Relaxed structures from a DFT study of MoO(NH) adsorbed on Mo/N-terminated β-Mo2N(001)

They can include metastable forms and reference structures, such as a clean host or a free molecule. Learned potentials proposed many of the starting structures, and made any amorphous part.

A slab (HMo73N37O), relaxed in rev-vdW-DF2 with the first 72 atoms held:
112
Lattice="12.0037 0 0 -3.0009 9.0027 0 0 0 27.5" pbc="T T F"
Mo 1.511 1.5 6
Mo 7.512 1.5 6
Mo -1.49 4.501 6
Mo 4.511 4.501 6
Mo 1.51 7.502 6
Mo 7.512 7.502 6
N 0.01 0 6.094
N 6.012 0 6.094
N 3.011 3.001 6.094
N 9.013 3.001 6.094
N 0.01 6.002 6.094
N 6.012 6.002 6.094
Mo 4.511 1.5 6.189
Mo 10.513 1.5 6.189
Mo 1.511 4.501 6.189
Mo 7.512 4.501 6.189
Mo -1.49 7.502 6.189
Mo 4.511 7.502 6.189
Mo 3.011 0 7.997
Mo 9.013 0 7.997
Mo 0.01 3.001 7.997
Mo 6.012 3.001 7.997
Mo 3.011 6.002 7.997
Mo 9.013 6.002 7.997
N 1.511 1.5 8.091
N 7.512 1.5 8.091
N -1.49 4.501 8.091
N 4.511 4.501 8.091
N 1.51 7.502 8.091
N 7.512 7.502 8.091
Mo 0.01 0 8.185
Mo 6.012 0 8.185
Mo 3.011 3.001 8.185
Mo 9.013 3.001 8.185
Mo 0.01 6.002 8.185
Mo 6.012 6.002 8.185
Mo 4.511 1.5 9.993
Mo 10.513 1.5 9.993
Mo 1.511 4.501 9.993
Mo 7.512 4.501 9.993
Mo -1.49 7.502 9.993
Mo 4.511 7.502 9.993
N 3.011 0 10.088
N 9.013 0 10.088
N 0.01 3.001 10.088
N 6.012 3.001 10.088
N 3.011 6.002 10.088
N 9.013 6.002 10.088
Mo 1.511 1.5 10.182
Mo 7.512 1.5 10.182
Mo -1.49 4.501 10.182
Mo 4.511 4.501 10.182
Mo 1.51 7.502 10.182
Mo 7.512 7.502 10.182
Mo 0.01 0 11.99
Mo 6.012 0 11.99
Mo 3.011 3.001 11.99
Mo 9.013 3.001 11.99
Mo 0.01 6.002 11.99
Mo 6.012 6.002 11.99
N 4.511 1.5 12.084
N 10.513 1.5 12.084
N 1.511 4.501 12.084
N 7.512 4.501 12.084
N -1.49 7.502 12.084
N 4.511 7.502 12.084
Mo 3.011 0 12.178
Mo 9.013 0 12.178
Mo 0.01 3.001 12.178
Mo 6.012 3.001 12.178
Mo 3.011 6.002 12.178
Mo 9.013 6.002 12.178
N 0.006 0.005 14.028
N 3.026 2.991 14.047
N 0.013 5.997 14.028
Mo 1.502 1.486 14.115
N 9.001 3.008 14.051
Mo -1.488 4.529 14.143
N 6.01 6 14.052
Mo 1.492 7.491 14.133
Mo 7.524 7.518 14.118
N 3.013 9.001 14.053
Mo 4.561 1.539 14.238
Mo 7.501 1.51 14.164
Mo 4.521 4.492 14.163
Mo 7.469 4.462 14.24
Mo 10.514 1.511 14.259
Mo 1.509 4.49 14.254
Mo -1.494 7.502 14.258
Mo 4.514 7.503 14.262
Mo 6.039 0.005 16.048
Mo 8.994 0.002 15.972
Mo 0.008 2.997 15.969
Mo 3.017 3.026 16.039
Mo 6.011 3.001 15.986
Mo 9.019 2.974 16.042
Mo 3.028 6.002 15.969
Mo 5.993 5.99 16.047
Mo 9.1 6.101 16.083
Mo -0.081 8.907 16.085
N 1.526 1.55 16.234
Mo 0.014 5.991 16.165
N 1.569 7.5 16.248
N 7.453 7.506 16.232
Mo -2.965 8.976 16.178
N 10.498 4.455 16.266
N 7.504 1.516 16.351
N 4.522 4.49 16.35
Mo -1.466 7.511 17.888
O -0.186 6.193 18.169
N -2.796 8.818 18.258
H 11.658 0.319 18.957

A slab (HMo73N37O), relaxed in rev-vdW-DF2 with the first 72 atoms held:
112
Lattice="12.0037 0 0 -3.0009 9.0027 0 0 0 27.5" pbc="T T F"
Mo 1.511 1.5 6
Mo 7.512 1.5 6
Mo -1.49 4.501 6
Mo 4.511 4.501 6
Mo 1.51 7.502 6
Mo 7.512 7.502 6
N 0.01 0 6.094
N 6.012 0 6.094
N 3.011 3.001 6.094
N 9.013 3.001 6.094
N 0.01 6.002 6.094
N 6.012 6.002 6.094
Mo 4.511 1.5 6.189
Mo 10.513 1.5 6.189
Mo 1.511 4.501 6.189
Mo 7.512 4.501 6.189
Mo -1.49 7.502 6.189
Mo 4.511 7.502 6.189
Mo 3.011 0 7.997
Mo 9.013 0 7.997
Mo 0.01 3.001 7.997
Mo 6.012 3.001 7.997
Mo 3.011 6.002 7.997
Mo 9.013 6.002 7.997
N 1.511 1.5 8.091
N 7.512 1.5 8.091
N -1.49 4.501 8.091
N 4.511 4.501 8.091
N 1.51 7.502 8.091
N 7.512 7.502 8.091
Mo 0.01 0 8.185
Mo 6.012 0 8.185
Mo 3.011 3.001 8.185
Mo 9.013 3.001 8.185
Mo 0.01 6.002 8.185
Mo 6.012 6.002 8.185
Mo 4.511 1.5 9.993
Mo 10.513 1.5 9.993
Mo 1.511 4.501 9.993
Mo 7.512 4.501 9.993
Mo -1.49 7.502 9.993
Mo 4.511 7.502 9.993
N 3.011 0 10.088
N 9.013 0 10.088
N 0.01 3.001 10.088
N 6.012 3.001 10.088
N 3.011 6.002 10.088
N 9.013 6.002 10.088
Mo 1.511 1.5 10.182
Mo 7.512 1.5 10.182
Mo -1.49 4.501 10.182
Mo 4.511 4.501 10.182
Mo 1.51 7.502 10.182
Mo 7.512 7.502 10.182
Mo 0.01 0 11.99
Mo 6.012 0 11.99
Mo 3.011 3.001 11.99
Mo 9.013 3.001 11.99
Mo 0.01 6.002 11.99
Mo 6.012 6.002 11.99
N 4.511 1.5 12.084
N 10.513 1.5 12.084
N 1.511 4.501 12.084
N 7.512 4.501 12.084
N -1.49 7.502 12.084
N 4.511 7.502 12.084
Mo 3.011 0 12.178
Mo 9.013 0 12.178
Mo 0.01 3.001 12.178
Mo 6.012 3.001 12.178
Mo 3.011 6.002 12.178
Mo 9.013 6.002 12.178
N -0.003 0.01 14.043
N 0.023 5.993 14.043
Mo 1.485 1.496 14.132
N 3.025 2.979 14.05
N 8.998 3.022 14.051
Mo -1.471 4.513 14.137
N 6.012 6.005 14.054
Mo 1.514 7.473 14.132
Mo 7.516 7.527 14.139
N 3.012 8.998 14.055
Mo 7.499 1.51 14.156
Mo 10.511 1.525 14.25
Mo 1.511 4.478 14.248
Mo 4.525 4.489 14.155
Mo -1.491 7.502 14.248
Mo 4.553 1.529 14.259
Mo 7.469 4.471 14.257
Mo 4.511 7.5 14.259
Mo 6.051 0.009 16.048
Mo 9.011 0.001 15.976
Mo 0.01 3.006 15.977
Mo 3.011 3.044 16.039
Mo 6.009 2.996 15.982
Mo 9.016 2.959 16.039
Mo 3.014 5.997 15.976
Mo 5.973 5.998 16.046
Mo 3.019 0 16.116
Mo 8.998 5.997 16.091
Mo -0.07 6.082 16.1
Mo -2.9 8.933 16.1
N 1.5 1.562 16.26
N -1.483 4.45 16.266
N 1.583 7.47 16.256
N 7.447 7.533 16.264
N 7.507 1.514 16.352
N 4.524 4.489 16.351
Mo -1.5 7.491 17.826
O 9.197 6.194 18.093
N -0.174 8.806 18.188
H 3.37 0.343 18.865

A slab (HMo73N37O), relaxed in rev-vdW-DF2 with the first 72 atoms held:
112
Lattice="12.0037 0 0 -3.0009 9.0027 0 0 0 27.5" pbc="T T F"
Mo 1.511 1.5 6
Mo 7.512 1.5 6
Mo -1.49 4.501 6
Mo 4.511 4.501 6
Mo 1.51 7.502 6
Mo 7.512 7.502 6
N 0.01 0 6.094
N 6.012 0 6.094
N 3.011 3.001 6.094
N 9.013 3.001 6.094
N 0.01 6.002 6.094
N 6.012 6.002 6.094
Mo 4.511 1.5 6.189
Mo 10.513 1.5 6.189
Mo 1.511 4.501 6.189
Mo 7.512 4.501 6.189
Mo -1.49 7.502 6.189
Mo 4.511 7.502 6.189
Mo 3.011 0 7.997
Mo 9.013 0 7.997
Mo 0.01 3.001 7.997
Mo 6.012 3.001 7.997
Mo 3.011 6.002 7.997
Mo 9.013 6.002 7.997
N 1.511 1.5 8.091
N 7.512 1.5 8.091
N -1.49 4.501 8.091
N 4.511 4.501 8.091
N 1.51 7.502 8.091
N 7.512 7.502 8.091
Mo 0.01 0 8.185
Mo 6.012 0 8.185
Mo 3.011 3.001 8.185
Mo 9.013 3.001 8.185
Mo 0.01 6.002 8.185
Mo 6.012 6.002 8.185
Mo 4.511 1.5 9.993
Mo 10.513 1.5 9.993
Mo 1.511 4.501 9.993
Mo 7.512 4.501 9.993
Mo -1.49 7.502 9.993
Mo 4.511 7.502 9.993
N 3.011 0 10.088
N 9.013 0 10.088
N 0.01 3.001 10.088
N 6.012 3.001 10.088
N 3.011 6.002 10.088
N 9.013 6.002 10.088
Mo 1.511 1.5 10.182
Mo 7.512 1.5 10.182
Mo -1.49 4.501 10.182
Mo 4.511 4.501 10.182
Mo 1.51 7.502 10.182
Mo 7.512 7.502 10.182
Mo 0.01 0 11.99
Mo 6.012 0 11.99
Mo 3.011 3.001 11.99
Mo 9.013 3.001 11.99
Mo 0.01 6.002 11.99
Mo 6.012 6.002 11.99
N 4.511 1.5 12.084
N 10.513 1.5 12.084
N 1.511 4.501 12.084
N 7.512 4.501 12.084
N -1.49 7.502 12.084
N 4.511 7.502 12.084
Mo 3.011 0 12.178
Mo 9.013 0 12.178
Mo 0.01 3.001 12.178
Mo 6.012 3.001 12.178
Mo 3.011 6.002 12.178
Mo 9.013 6.002 12.178
N 5.989 0.02 14.043
N 5.996 5.998 14.03
Mo 7.504 1.51 14.09
N 3.004 3.004 14.067
N 9.013 2.995 14.061
Mo -1.476 4.446 14.134
N 0.016 6.005 14.058
Mo 7.505 7.48 14.148
N -2.989 8.992 14.054
Mo 1.523 1.484 14.166
Mo 4.535 4.494 14.163
Mo 1.507 7.518 14.163
Mo 4.508 7.527 14.244
Mo -1.44 7.56 14.235
Mo 4.482 1.487 14.265
Mo 10.506 1.514 14.265
Mo 1.496 4.496 14.263
Mo 7.486 4.492 14.256
Mo 3.022 0.009 15.988
Mo 0.005 0.051 16.045
Mo 0.021 3.003 15.987
Mo 0.002 6.005 16.049
Mo 2.986 6.001 15.979
Mo 9.041 6.006 15.972
Mo 2.988 8.936 16.039
Mo 6.025 8.975 15.971
Mo 2.998 3.008 16.059
Mo 6.136 3.061 16.088
Mo 8.936 3.106 16.136
Mo 5.909 6.004 16.095
N 7.519 1.394 16.16
N -1.423 4.478 16.297
N 4.444 4.497 16.32
N 7.532 7.535 16.288
N 1.528 1.491 16.351
N 1.479 7.489 16.353
N 7.537 3.349 17.832
Mo 7.578 5.284 17.935
H 7.533 2.601 18.532
O 7.624 6.253 19.343

A slab (HMo73N37O), relaxed in rev-vdW-DF2 with the first 72 atoms held:
112
Lattice="12.0037 0 0 -3.0009 9.0027 0 0 0 27.5" pbc="T T F"
Mo 1.511 1.5 6
Mo 7.512 1.5 6
Mo -1.49 4.501 6
Mo 4.511 4.501 6
Mo 1.51 7.502 6
Mo 7.512 7.502 6
N 0.01 0 6.094
N 6.012 0 6.094
N 3.011 3.001 6.094
N 9.013 3.001 6.094
N 0.01 6.002 6.094
N 6.012 6.002 6.094
Mo 4.511 1.5 6.189
Mo 10.513 1.5 6.189
Mo 1.511 4.501 6.189
Mo 7.512 4.501 6.189
Mo -1.49 7.502 6.189
Mo 4.511 7.502 6.189
Mo 3.011 0 7.997
Mo 9.013 0 7.997
Mo 0.01 3.001 7.997
Mo 6.012 3.001 7.997
Mo 3.011 6.002 7.997
Mo 9.013 6.002 7.997
N 1.511 1.5 8.091
N 7.512 1.5 8.091
N -1.49 4.501 8.091
N 4.511 4.501 8.091
N 1.51 7.502 8.091
N 7.512 7.502 8.091
Mo 0.01 0 8.185
Mo 6.012 0 8.185
Mo 3.011 3.001 8.185
Mo 9.013 3.001 8.185
Mo 0.01 6.002 8.185
Mo 6.012 6.002 8.185
Mo 4.511 1.5 9.993
Mo 10.513 1.5 9.993
Mo 1.511 4.501 9.993
Mo 7.512 4.501 9.993
Mo -1.49 7.502 9.993
Mo 4.511 7.502 9.993
N 3.011 0 10.088
N 9.013 0 10.088
N 0.01 3.001 10.088
N 6.012 3.001 10.088
N 3.011 6.002 10.088
N 9.013 6.002 10.088
Mo 1.511 1.5 10.182
Mo 7.512 1.5 10.182
Mo -1.49 4.501 10.182
Mo 4.511 4.501 10.182
Mo 1.51 7.502 10.182
Mo 7.512 7.502 10.182
Mo 0.01 0 11.99
Mo 6.012 0 11.99
Mo 3.011 3.001 11.99
Mo 9.013 3.001 11.99
Mo 0.01 6.002 11.99
Mo 6.012 6.002 11.99
N 4.511 1.5 12.084
N 10.513 1.5 12.084
N 1.511 4.501 12.084
N 7.512 4.501 12.084
N -1.49 7.502 12.084
N 4.511 7.502 12.084
Mo 3.011 0 12.178
Mo 9.013 0 12.178
Mo 0.01 3.001 12.178
Mo 6.012 3.001 12.178
Mo 3.011 6.002 12.178
Mo 9.013 6.002 12.178
N 0.006 0.005 14.028
N 3.026 2.992 14.048
N 0.013 5.997 14.029
Mo 1.503 1.483 14.119
N 9 3.009 14.05
Mo -1.486 4.527 14.141
N 6.01 6 14.051
Mo 1.49 7.493 14.135
Mo 7.522 7.519 14.114
N 3.013 9.001 14.053
Mo 4.559 1.538 14.24
Mo 7.501 1.509 14.164
Mo 4.521 4.492 14.163
Mo 7.467 4.46 14.239
Mo 10.513 1.511 14.259
Mo 1.508 4.49 14.254
Mo -1.491 7.504 14.258
Mo 4.515 7.504 14.262
Mo 6.04 0.003 16.048
Mo 8.995 0.002 15.972
Mo 0.008 2.999 15.969
Mo 3.014 3.025 16.04
Mo 6.011 3.002 15.986
Mo 9.017 2.974 16.042
Mo 3.029 6.002 15.969
Mo 5.991 5.989 16.047
Mo 9.099 6.101 16.084
Mo -0.08 8.906 16.083
N 1.525 1.549 16.239
Mo 0.013 5.992 16.164
N 7.452 7.506 16.227
Mo -2.962 8.979 16.178
N 10.498 4.454 16.264
N 1.569 7.499 16.251
N 7.503 1.515 16.35
N 4.52 4.489 16.35
Mo -1.487 7.49 17.888
O -0.188 6.191 18.169
N -2.795 8.819 18.257
H 11.696 0.356 18.958
